Relaxed surfaces of Zn12CdMg11O24 (Pm)

Miller indices refer to the conventional cell with roughly a = 7.6 Å, b = 9.8 Å, c = 7.6 Å, beta = 95.0°. A slab's termination, or an adsorbate's site, needn't be the most stable one. Unless it was free, the lattice is the bulk crystal's, which may come from another functional.

A (010) slab (2 Cd, 22 Mg, 48 O and 24 Zn atoms), relaxed in r2SCAN+rVV10 with the first 48 atoms held:
96
Lattice="7.6347 0 0 0.6488 7.6087 0 0 0 32.3727" pbc="T T F"
Mg 0.706 0.639 12.07
Mg 5.183 1.255 12.096
O 6.155 2.97 12.097
O 3.058 3.627 12.095
Mg 4.847 4.446 12.073
Mg 1.693 5.055 12.091
O 2.651 6.772 12.079
O 7.204 7.451 12.072
O 5.127 5.616 13.589
O 4.126 1.088 13.737
O 0.987 1.651 13.705
Zn 2.751 2.518 13.708
Zn 7.311 3.14 13.698
O 0.609 4.874 13.712
Zn 6.931 6.358 13.694
Zn 3.736 7.016 13.716
Mg 0.69 0.662 15.37
Mg 5.199 1.185 15.37
O 6.311 2.799 15.37
O 2.869 3.559 15.37
Cd 4.856 4.437 15.37
Mg 1.633 5.081 15.37
O 2.66 6.774 15.37
O 7.216 7.372 15.37
O 4.126 1.088 17.003
O 0.987 1.651 17.035
Zn 2.751 2.518 17.032
Zn 7.311 3.14 17.042
O 0.609 4.874 17.028
Zn 6.931 6.358 17.046
Zn 3.736 7.016 17.024
O 5.127 5.616 17.15
Mg 5.183 1.255 18.644
O 6.155 2.97 18.643
O 3.058 3.627 18.644
Mg 1.693 5.055 18.649
Mg 0.706 0.639 18.669
Mg 4.847 4.446 18.667
O 2.651 6.772 18.661
O 7.204 7.451 18.668
O 4.111 1.077 20.276
O 0.978 1.715 20.276
Zn 2.763 2.537 20.276
Zn 7.265 3.174 20.276
O 0.619 4.877 20.276
O 5.12 5.502 20.276
Zn 6.899 6.338 20.276
Zn 3.785 6.969 20.276
O 0.924 1.727 7.247
O 5.065 5.533 7.238
O 4.084 1.125 7.257
O 0.589 4.929 7.256
Zn 2.679 2.327 7.455
Zn 7.481 3.228 7.453
Zn 6.819 6.134 7.452
Zn 3.986 7.033 7.453
Mg 0.666 0.623 8.807
Mg 5.208 1.285 8.816
Mg 4.808 4.423 8.794
Mg 1.714 5.094 8.814
O 6.151 2.993 8.858
O 3.025 3.632 8.858
O 2.659 6.801 8.859
O 7.168 7.435 8.858
O 0.964 1.702 10.45
O 5.106 5.492 10.436
O 4.114 1.083 10.465
Zn 2.749 2.524 10.484
Zn 7.278 3.183 10.484
O 0.623 4.888 10.462
Zn 6.886 6.325 10.484
Zn 3.793 6.978 10.484
Mg 0.709 0.635 21.878
Mg 5.179 1.259 21.9
O 6.16 2.971 21.912
O 3.065 3.614 21.919
Mg 4.85 4.451 21.896
Mg 1.702 5.05 21.89
O 2.669 6.768 21.894
O 7.197 7.441 21.89
O 0.988 1.674 23.509
Zn 7.288 3.145 23.547
O 0.606 4.86 23.51
O 5.126 5.581 23.469
Zn 6.926 6.341 23.53
O 4.123 1.098 23.564
Zn 2.746 2.546 23.579
Zn 3.751 7.004 23.561
Mg 0.69 0.546 25.044
Mg 5.369 1.168 25.032
Mg 1.747 5.116 25.048
O 2.66 6.785 25.145
O 6.324 2.81 25.22
O 2.825 3.557 25.246
Cd 4.805 4.286 25.165
O 7.248 7.345 25.162

A (10-1) slab (3 Cd, 33 Mg, 72 O and 36 Zn atoms), relaxed in r2SCAN+rVV10 with the first 72 atoms held:
144
Lattice="9.8129 0 0 0 10.3293 0 0 0 29.4729" pbc="T T F"
Zn 0 0 11.02
O 0 3.176 11.008
O 3.273 3.175 10.99
O 6.539 3.175 10.99
Zn 0 5.164 11.014
Zn 3.245 5.157 11.035
Zn 6.568 5.157 11.035
O 0 8.337 11.01
O 3.248 8.342 11.02
O 6.565 8.342 11.02
Zn 3.23 10.323 10.983
Zn 6.582 10.323 10.983
O 3.126 0.667 12.814
O 6.687 0.667 12.814
O 0 0.588 12.896
Zn 0 2.571 12.888
Zn 3.252 2.639 12.891
Zn 6.56 2.639 12.891
O 3.242 5.712 12.921
O 6.571 5.712 12.921
O 0 5.766 12.885
Zn 3.234 7.695 12.88
Zn 6.579 7.695 12.88
Zn 0 7.752 12.89
O 4.906 3.188 13.848
Mg 1.607 5.157 13.812
Mg 4.906 5.184 13.808
Mg 8.206 5.157 13.812
O 4.906 8.12 13.846
O 1.633 8.352 13.846
O 8.179 8.352 13.846
Mg 1.609 10.324 13.811
Cd 4.906 10.311 13.811
Mg 8.203 10.324 13.811
O 1.615 3.193 13.856
O 8.198 3.193 13.856
O 1.632 0.601 15.682
O 8.181 0.601 15.682
Mg 1.628 2.576 15.722
Mg 4.906 2.636 15.749
Mg 8.185 2.576 15.722
O 4.906 5.711 15.711
O 1.609 5.777 15.667
O 8.204 5.777 15.667
Mg 1.632 7.746 15.722
Mg 8.181 7.746 15.722
Mg 4.906 7.683 15.757
O 4.906 0.679 15.868
O 0 3.171 16.634
O 3.248 3.176 16.644
O 6.565 3.176 16.644
Zn 0 5.163 16.644
Zn 3.23 5.157 16.607
Zn 6.582 5.157 16.607
O 0 8.34 16.632
O 3.273 8.338 16.613
O 6.539 8.338 16.613
Zn 0 10.327 16.638
Zn 3.245 10.321 16.659
Zn 6.568 10.321 16.659
O 3.126 5.83 18.438
O 6.687 5.83 18.438
O 3.242 0.546 18.545
O 6.571 0.546 18.545
O 0 0.6 18.508
Zn 3.234 2.53 18.504
Zn 6.579 2.53 18.504
Zn 0 2.586 18.514
O 0 5.751 18.52
Zn 0 7.735 18.511
Zn 3.252 7.802 18.515
Zn 6.56 7.802 18.515
O 3.112 5.876 7.159
O 6.7 5.876 7.159
O 0 0.634 7.323
O 3.258 0.476 7.353
O 6.555 0.476 7.353
O 0 5.696 7.358
Zn 3.231 2.295 7.579
Zn 6.582 2.295 7.579
Zn 0 2.448 7.583
Zn 0 7.509 7.582
Zn 3.248 7.665 7.561
Zn 6.564 7.665 7.561
Cd 4.906 5.165 8.002
Mg 1.642 5.144 8.124
Mg 8.171 5.144 8.124
Mg 1.592 10.297 8.129
Mg 8.221 10.297 8.129
O 4.906 2.987 8.22
O 1.664 3.18 8.236
O 8.149 3.18 8.236
Mg 4.906 10.292 8.167
O 1.591 8.35 8.263
O 4.906 8.328 8.274
O 8.222 8.35 8.263
O 1.609 0.599 10.045
O 8.204 0.599 10.045
O 4.906 0.556 10.101
Mg 1.635 2.563 10.147
Mg 8.178 2.563 10.147
O 1.637 5.747 10.062
O 8.176 5.747 10.062
Mg 1.626 7.718 10.147
Mg 8.187 7.718 10.147
Mg 4.906 2.533 10.158
O 4.906 5.79 10.202
Mg 4.906 7.743 10.184
Mg 1.611 5.134 19.395
Cd 4.906 5.134 19.407
Mg 8.202 5.134 19.395
Mg 1.608 10.303 19.4
Mg 4.906 10.321 19.392
Mg 8.205 10.303 19.4
O 4.906 2.955 19.454
O 1.633 3.167 19.458
O 8.18 3.167 19.458
O 1.615 8.343 19.468
O 4.906 8.324 19.467
O 8.198 8.343 19.468
O 1.612 0.606 21.296
O 4.906 0.567 21.312
O 8.201 0.606 21.296
O 1.645 5.756 21.296
O 8.168 5.756 21.296
Mg 4.906 2.521 21.419
Mg 1.627 2.566 21.392
Mg 8.186 2.566 21.392
Mg 1.636 7.721 21.394
Mg 8.176 7.721 21.394
Mg 4.906 7.771 21.442
O 4.906 5.821 21.543
Zn 3.247 10.165 21.947
Zn 6.566 10.165 21.947
Zn 0 5.001 21.952
Zn 3.26 4.977 22.01
Zn 6.553 4.977 22.01
Zn 0 10.124 21.963
O 3.269 3.149 22.165
O 6.544 3.149 22.165
O 0 3.182 22.174
O 0 8.306 22.184
O 3.25 8.351 22.183
O 6.563 8.351 22.183
